Relaxed structures: P-4m2 InGaSb2(100) [zincblende (110)] on Fm-3m BaF2(110)

1 cell of InGaSb2(100) on 1 of BaF2(110), with [010] along [1-10]; the film is strained by −2.1% and −3.6% in the plane and +2.3% along its normal. The learned potential PET-MAD placed the film on the substrate, for up to three pairs of terminations. DFT then relaxed up to 6 Å on each side of the interface, with the rest of the substrate held and the rest of the film rigid, and the same atoms of each slab alone.

The interface (9 Ba, 18 F, 5 Ga, 5 In and 10 Sb atoms), relaxed in r2SCAN+rVV10:
47
Lattice="4.3524 0 0 0 6.1552 0 0 0 56" pbc="T T F"
F 2.176 1.424 7.617
F 2.177 4.73 7.607
Ba 4.351 0 7.695
Ba 2.174 3.079 9.672
F 0 1.529 9.752
F 4.351 4.629 9.751
Ba 4.351 0.001 11.946
F 2.175 1.545 11.914
F 2.177 4.61 11.914
F 0 1.539 14.112
Ba 2.176 3.078 14.112
F 0 4.616 14.112
Ba 0 0 16.288
F 2.176 1.539 16.288
F 2.176 4.616 16.288
F 0 1.539 18.465
Ba 2.176 3.078 18.465
F 0 4.616 18.465
F 2.176 4.606 20.64
F 2.175 1.532 20.669
Ba 4.352 6.149 20.673
F 4.351 4.531 22.718
Ba 2.175 3.104 22.812
F 4.351 1.506 23
F 2.173 5.016 24.422
Ba 4.349 6.064 25.101
F 2.172 0.812 26.335
Sb 4.348 3.332 27.33
Ga 2.172 1.972 27.907
In 4.347 4.766 29.749
Sb 2.171 0.321 29.953
Sb 4.346 3.221 32.097
Ga 2.17 1.742 32.181
Sb 2.169 0.331 34.418
In 4.344 4.786 34.419
Ga 2.169 1.717 36.691
Sb 4.346 3.186 36.693
Sb 2.169 0.331 38.966
In 4.344 4.786 38.968
Ga 2.169 1.717 41.24
Sb 4.346 3.186 41.242
Sb 2.169 0.331 43.514
In 4.344 4.786 43.516
Sb 4.349 3.147 45.776
Ga 2.173 1.657 45.85
In 4.33 5.24 47.573
Sb 2.156 0.6 48.305

The strained slab of P-4m2 InGaSb2(100) [zincblende (110)] alone (5 Ga, 5 In and 10 Sb atoms), relaxed in r2SCAN+rVV10:
20
Lattice="4.3524 0 0 0 6.1552 0 0 0 34.56" pbc="T T F"
Sb 4.344 3.374 6.723
Ga 2.167 2.198 7.646
In 4.348 4.753 9.207
Sb 2.171 0.318 9.476
Sb 4.341 3.243 11.601
Ga 2.165 1.756 11.708
Sb 2.162 0.341 13.935
In 4.338 4.795 13.937
Ga 2.163 1.727 16.209
Sb 4.339 3.195 16.21
Sb 2.162 0.341 18.483
In 4.338 4.795 18.485
Ga 2.163 1.727 20.757
Sb 4.339 3.195 20.759
Sb 2.162 0.341 23.031
In 4.338 4.795 23.033
Sb 4.343 3.156 25.293
Ga 2.166 1.667 25.367
In 4.324 5.25 27.09
Sb 2.15 0.61 27.822

The interface (9 Ba, 18 F, 5 Ga, 5 In and 10 Sb atoms), relaxed in r2SCAN+rVV10:
47
Lattice="4.3524 0 0 0 6.1552 0 0 0 56" pbc="T T F"
F 2.176 1.424 7.585
F 2.177 4.73 7.574
Ba 4.351 0 7.662
Ba 2.174 3.079 9.64
F 0 1.529 9.719
F 4.351 4.629 9.718
Ba 4.351 0.001 11.914
F 2.175 1.545 11.881
F 2.177 4.61 11.881
F 0 1.539 14.08
Ba 2.176 3.078 14.08
F 0 4.616 14.08
Ba 0 0 16.256
F 2.176 1.539 16.256
F 2.176 4.616 16.256
F 0 1.539 18.432
Ba 2.176 3.078 18.432
F 0 4.616 18.432
Ba 0.001 0 20.617
F 2.178 1.541 20.637
F 2.179 4.603 20.625
F 0.005 4.604 22.737
Ba 2.181 3.106 22.833
F 0.004 1.554 22.856
F 2.183 4.903 24.594
Ba 0.006 6.15 24.939
F 2.183 1.455 25.532
Sb 0.01 3.73 27.458
In 2.186 2.112 27.712
Sb 2.187 0.201 29.757
Ga 0.011 4.859 29.831
In 2.188 1.815 32.046
Sb 0.012 3.521 32.109
Sb 2.19 0.243 34.358
Ga 0.014 4.93 34.356
In 2.188 1.843 36.633
Sb 0.013 3.544 36.631
Sb 2.19 0.243 38.907
Ga 0.014 4.93 38.905
In 2.188 1.843 41.181
Sb 0.013 3.544 41.179
Sb 2.19 0.243 43.455
Ga 0.014 4.93 43.453
Sb 0.017 3.49 45.655
In 2.193 1.75 45.849
Ga 0.005 5.375 47.466
Sb 2.184 0.404 48.359

The strained slab of P-4m2 InGaSb2(100) [zincblende (110)] alone (5 Ga, 5 In and 10 Sb atoms), relaxed in r2SCAN+rVV10:
20
Lattice="4.3524 0 0 0 6.1552 0 0 0 34.56" pbc="T T F"
Sb 0.007 3.874 6.745
In 2.181 2.364 7.49
Ga 0.024 4.937 9.2
Sb 2.2 0.271 9.289
Sb 0.02 3.611 11.533
In 2.196 1.902 11.555
Sb 2.197 0.292 13.814
Ga 0.02 4.978 13.812
In 2.195 1.892 16.088
Sb 0.02 3.592 16.086
Sb 2.197 0.292 18.362
Ga 0.02 4.978 18.36
In 2.195 1.892 20.636
Sb 0.02 3.592 20.634
Sb 2.197 0.292 22.91
Ga 0.02 4.978 22.908
Sb 0.024 3.539 25.111
In 2.2 1.798 25.304
Ga 0.012 5.424 26.921
Sb 2.191 0.452 27.815
